Relaxed point defects in Zn2SnSiAs4 (I-4)

Each is one defect in a periodic cell, named by the atoms that it adds and removes. Nearby atoms may have rearranged, and its site needn't be the most stable one. Unless it was free, the lattice is the bulk crystal's, which may come from another functional.

Si in place of one Zn atom (As24Si7Sn6Zn11, charge +1, atomic moments summing to 0.5 μB), relaxed in r2SCAN:
48
Lattice="2.8663 -8.599 -5.6779 2.8663 8.599 -5.6779 8.599 -2.8663 5.6779" pbc="T T T"
Zn 5.683 -2.891 -8.529
As 9.854 -1.437 -7.252
As 7.284 -4.269 -7.221
As 4.193 -1.49 -7.172
As 7.265 1.487 -7.167
As 4.202 4.267 -7.213
Sn 5.748 -5.714 -5.665
Zn 8.59 -2.847 -5.704
Sn 5.722 -0.001 -5.666
Sn 11.373 0.065 -5.675
Zn 2.897 2.857 -5.695
Si 14.306 -2.874 -5.634
As 7.182 -7.284 -4.182
As 4.287 -4.174 -4.182
As 10.001 -4.176 -4.19
As 12.96 -1.57 -4.238
As 7.211 -1.539 -4.183
As 4.222 7.285 -4.246
As 4.268 1.548 -4.148
As 9.937 1.656 -4.106
As 7.251 4.126 -4.136
Si 5.68 -8.546 -2.859
Zn 2.912 -5.728 -2.858
Zn 8.595 -5.732 -2.861
Si 5.755 -2.852 -2.852
Si 11.501 -2.923 -2.854
Zn 2.888 -0.061 -2.846
Zn 8.608 0 -2.842
Si 5.755 2.845 -2.822
As 10.205 -1.403 -1.559
As 10.129 -7.129 -1.526
As 7.064 -4.322 -1.537
As 4.446 -1.414 -1.523
As 1.292 1.352 -1.467
As 7.056 1.38 -1.488
As 10.146 4.37 -1.444
Zn 11.458 -5.751 0.001
Zn 5.752 -5.705 -0.023
Sn 2.936 -2.914 0.001
Sn 8.632 -2.868 -0.048
Zn 5.728 -0.012 0.013
Sn 8.581 2.82 0.06
As 10.062 -4.412 1.49
As 7.149 -1.351 1.475
As 10.062 1.245 1.526
Zn 5.704 -2.82 2.82
Si 8.629 -5.702 2.859
Si 8.531 -0.02 2.857

Sn in place of one Zn atom (As24Si6Sn7Zn11, charge +2), loosely relaxed in r2SCAN:
48
Lattice="2.8663 -8.599 -5.6779 2.8663 8.599 -5.6779 8.599 -2.8663 5.6779" pbc="T T T"
Zn 5.667 -2.923 -8.482
As 7.293 -4.262 -7.195
As 4.183 -1.469 -7.181
As 9.895 -1.464 -7.194
As 7.28 1.472 -7.169
As 4.172 4.255 -7.186
Zn 2.868 -2.868 -5.67
Zn 8.587 -2.861 -5.667
Sn 5.735 -0.008 -5.677
Zn 2.868 2.845 -5.673
Sn 5.779 -5.684 -5.634
As 7.204 -7.284 -4.172
As 4.284 -4.16 -4.17
As 9.995 -4.182 -4.176
As 7.198 -1.545 -4.172
As 4.284 1.549 -4.181
As 9.992 1.545 -4.169
As 7.188 4.171 -4.172
As 12.852 -1.444 -4.092
As 4.345 7.177 -4.094
Zn 2.924 -0.064 -2.901
Si 5.751 -8.547 -2.808
Zn 2.936 -5.682 -2.803
Zn 8.594 -5.731 -2.842
Si 5.754 -2.861 -2.833
Si 11.436 -2.905 -2.804
Zn 8.601 -0.017 -2.84
Si 5.729 2.86 -2.832
As 1.43 1.474 -1.6
As 10.037 4.247 -1.603
As 10.157 -7.121 -1.517
As 7.051 -4.338 -1.518
As 4.437 -1.403 -1.514
As 10.151 -1.405 -1.511
As 7.037 1.38 -1.526
Sn 8.555 -8.549 -0.058
Sn 2.913 -2.911 -0.055
Zn 5.741 -5.72 0.005
Sn 8.597 -2.877 -0.024
Zn 5.73 -0.004 0.006
Sn 8.536 2.815 0.03
As 10.055 -4.413 1.489
As 7.149 -1.327 1.482
As 10.052 1.297 1.491
Si 8.637 -5.762 2.804
Zn 5.679 -2.806 2.77
Si 8.558 0.018 2.814
Sn 8.598 -2.867 5.669

Sn in place of one Zn atom (As24Si6Sn7Zn11, charge +1, atomic moments summing to 0.5 μB), relaxed in r2SCAN:
48
Lattice="2.8663 -8.599 -5.6779 2.8663 8.599 -5.6779 8.599 -2.8663 5.6779" pbc="T T T"
Si 8.631 0.002 -8.479
Zn 5.644 -2.954 -8.448
As 7.302 -4.257 -7.181
As 4.166 -1.458 -7.177
As 9.921 -1.47 -7.163
As 7.301 1.461 -7.195
As 4.172 4.26 -7.18
Sn 2.965 -8.54 -5.665
Sn 5.77 -5.701 -5.663
Zn 2.864 -2.873 -5.671
Zn 8.593 -2.856 -5.656
Sn 5.75 0.001 -5.697
As 7.189 -7.305 -4.174
As 4.276 -4.177 -4.173
As 9.979 -4.19 -4.169
As 7.183 -1.551 -4.174
As 4.294 1.546 -4.201
As 9.993 1.541 -4.174
As 7.2 4.16 -4.179
As 12.804 -1.461 -4.042
As 4.372 7.094 -4.022
Zn 2.945 -0.079 -2.944
Zn 2.913 -5.698 -2.805
Zn 8.581 -5.746 -2.842
Si 5.74 -2.868 -2.831
Si 11.393 -2.889 -2.785
Zn 8.585 -0.012 -2.847
Si 5.725 2.867 -2.839
As 1.49 1.538 -1.736
As 10.074 4.288 -1.61
As 10.152 -7.131 -1.513
As 7.053 -4.333 -1.513
As 4.426 -1.407 -1.511
As 10.118 -1.402 -1.492
As 7.038 1.405 -1.53
Sn 8.577 -8.571 -0.019
Zn 5.75 -5.728 -0.002
Sn 2.903 -2.917 -0.03
Sn 8.575 -2.86 0.01
Zn 5.732 0.015 -0.014
Zn 11.462 -0.021 0.003
Sn 8.563 2.868 -0.002
As 10.043 -4.431 1.486
As 7.115 -1.303 1.494
As 10.041 1.317 1.468
Si 8.617 -5.759 2.813
Zn 5.679 -2.817 2.778
Si 8.568 0.044 2.784

Sn in place of one Si atom (As24Si5Sn7Zn12, charge -2), relaxed in r2SCAN:
48
Lattice="2.8663 -8.599 -5.6779 2.8663 8.599 -5.6779 8.599 -2.8663 5.6779" pbc="T T T"
Zn 5.747 0.006 -11.328
Zn 5.645 2.762 -8.554
Zn 5.746 -2.867 -8.508
Si 8.624 0.009 -8.443
As 4.162 4.304 -7.283
As 7.242 1.459 -7.175
As 4.171 -1.582 -7.131
As 7.258 -4.128 -7.049
As 10.076 -1.217 -7.034
Sn 5.708 -5.727 -5.693
Zn 8.728 -2.706 -5.675
Sn 5.729 -0.074 -5.709
As 4.16 1.416 -4.308
As 7.335 4.349 -4.275
As 7.142 -7.293 -4.189
As 10.022 -4.167 -4.209
As 4.215 -4.261 -4.148
As 12.882 -1.688 -4.146
As 7.17 -1.571 -4.145
As 9.733 1.628 -4.054
As 4.277 7.315 -4.13
Zn 8.607 -5.729 -2.995
Si 5.692 -2.902 -2.854
Zn 2.777 -0.083 -2.9
Si 11.515 -2.984 -2.811
Zn 8.572 -0.073 -2.777
Sn 5.779 2.842 -2.838
Si 11.313 2.87 -2.841
Zn 8.582 5.847 -2.714
As 10.249 -7.064 -1.809
As 7.06 -4.366 -1.59
As 10.176 -1.482 -1.56
As 4.397 -1.39 -1.56
As 1.307 1.4 -1.547
As 10.124 4.362 -1.456
As 7.135 1.249 -1.298
Zn 5.716 -5.709 -0.063
Zn 11.511 -0.013 -0.136
Zn 11.4 -5.86 -0.011
Sn 8.587 -2.899 -0.044
Sn 2.823 -2.823 -0.027
Zn 5.686 -0.093 0.096
Sn 8.657 2.837 0.073
Sn 8.872 -8.207 0.282
As 10.212 1.273 1.447
As 9.969 -4.518 1.456
As 7.188 -1.368 1.522
Si 8.66 0.038 2.741

As in place of one Si atom (As65Si15Sn16Zn32, charge +1), relaxed in r2SCAN:
128
Lattice="0 -11.4653 -11.3558 -11.4653 0 -11.3558 11.4653 0 -11.3558" pbc="T T T"
As 1.553 -10.013 -29.917
As -1.511 -9.954 -26.939
As 4.277 -9.919 -26.883
As 1.515 -7.241 -26.942
Zn -8.599 -11.463 -25.543
As 0.001 -8.596 -25.546
As -4.418 -10.054 -24.225
As 1.367 -10.105 -24.157
As 7.054 -10.054 -24.221
As -1.366 -7.088 -24.157
As 4.423 -7.139 -24.225
As 1.322 -4.317 -24.218
Zn 5.744 -11.461 -22.717
Sn -2.899 -8.619 -22.677
Sn 2.902 -8.574 -22.679
Zn 0.037 -5.709 -22.686
As 4.351 -10.152 -21.193
As -7.133 -10.148 -21.21
As -1.402 -10.145 -21.187
As 10.066 -10.148 -21.212
As 1.405 -7.05 -21.185
As -4.348 -7.039 -21.192
As 7.135 -7.045 -21.21
As -1.411 -4.414 -21.205
As 4.335 -4.415 -21.203
As 1.403 -1.318 -21.21
Si 2.87 -11.458 -19.872
Si 8.605 -11.463 -19.884
Zn -5.74 -8.608 -19.858
Zn 5.746 -8.588 -19.858
Si -2.868 -5.734 -19.871
Si 2.875 -5.726 -19.869
Zn -5.731 -2.865 -19.866
Zn 0.011 -2.873 -19.872
Zn 0 -8.599 -19.845
As 9.919 -7.184 -18.564
As -1.552 -1.466 -18.552
As -4.181 -10.008 -18.538
As 1.553 -10.008 -18.535
As 7.289 -10.018 -18.537
As -7.284 -7.176 -18.537
As -1.55 -7.184 -18.536
As 4.187 -7.186 -18.538
As -4.183 -4.274 -18.542
As 1.553 -4.276 -18.538
As 7.287 -4.272 -18.544
As 4.186 -1.458 -18.545
Zn -8.576 -8.636 -17.064
Zn 8.58 -8.56 -17.065
Sn 0.026 -0.028 -17.064
Sn -0.002 -11.462 -17.028
Sn 5.726 -11.463 -17.029
Zn -2.864 -8.598 -17.035
Zn 2.865 -8.591 -17.036
Sn -5.725 -5.729 -17.028
Sn 0.004 -5.73 -17.028
Sn 5.732 -5.721 -17.038
Zn -2.864 -2.87 -17.039
Zn 2.873 -2.867 -17.04
As -1.464 -9.912 -15.524
As 4.265 -9.909 -15.525
As -4.265 -7.282 -15.525
As 1.465 -7.28 -15.524
As 7.192 -7.276 -15.528
As -7.196 -4.174 -15.535
As -1.464 -4.18 -15.526
As 4.268 -4.182 -15.524
As 10 -4.177 -15.524
As -4.27 -1.552 -15.535
As 1.468 -1.553 -15.525
As 7.203 -1.547 -15.525
Zn -2.861 -11.463 -14.189
Si -5.725 -8.601 -14.201
Si 0.001 -8.597 -14.199
Si 5.728 -8.594 -14.2
Zn -8.577 -5.705 -14.17
Zn -2.862 -5.732 -14.187
Zn 2.866 -5.734 -14.188
Zn 8.574 -5.712 -14.211
Si -5.732 -2.864 -14.199
Si -0.002 -2.868 -14.199
Si 5.735 -2.865 -14.208
Zn -2.887 -0.027 -14.168
Zn 2.894 -0.019 -14.212
As 1.318 -10.053 -12.867
As -1.314 -7.141 -12.867
As 4.416 -7.141 -12.864
As -4.414 -4.32 -12.869
As 1.316 -4.321 -12.867
As 7.044 -4.314 -12.856
As -7.048 -1.408 -12.868
As -1.318 -1.413 -12.863
As 4.426 -1.413 -12.858
As 10.154 -1.409 -12.867
Zn 0.005 -11.463 -11.365
Sn -2.864 -8.594 -11.359
Sn 2.866 -8.6 -11.359
Zn -5.728 -5.723 -11.363
Zn -0.004 -5.729 -11.365
Zn 5.725 -5.729 -11.362
Sn -8.588 -2.863 -11.353
Sn -2.875 -2.865 -11.353
Sn 2.867 -2.871 -11.36
Sn 8.602 -2.857 -11.359
Zn -5.735 -0.002 -11.362
Zn -0.033 -0.021 -11.331
As 1.401 -7.046 -9.856
As -1.401 -4.41 -9.854
As 4.331 -4.412 -9.847
As -4.333 -1.312 -9.848
As 1.415 -1.314 -9.849
As 7.137 -1.315 -9.847
Zn 0.004 -8.601 -8.526
Si -2.871 -5.723 -8.533
Si 2.863 -5.733 -8.53
Zn -5.729 -2.866 -8.512
Zn -0.005 -2.859 -8.517
Si -8.59 -0.008 -8.533
Si -2.872 -0.004 -8.514
As 1.557 -4.265 -7.197
As -1.547 -1.453 -7.184
As 4.186 -1.454 -7.188
Sn -0.022 -5.702 -5.709
Zn -2.867 -2.861 -5.685
Zn 2.864 -2.855 -5.685
Sn -5.727 -0.008 -5.683
As 1.466 -1.546 -4.17
Si 0.005 -2.863 -2.844
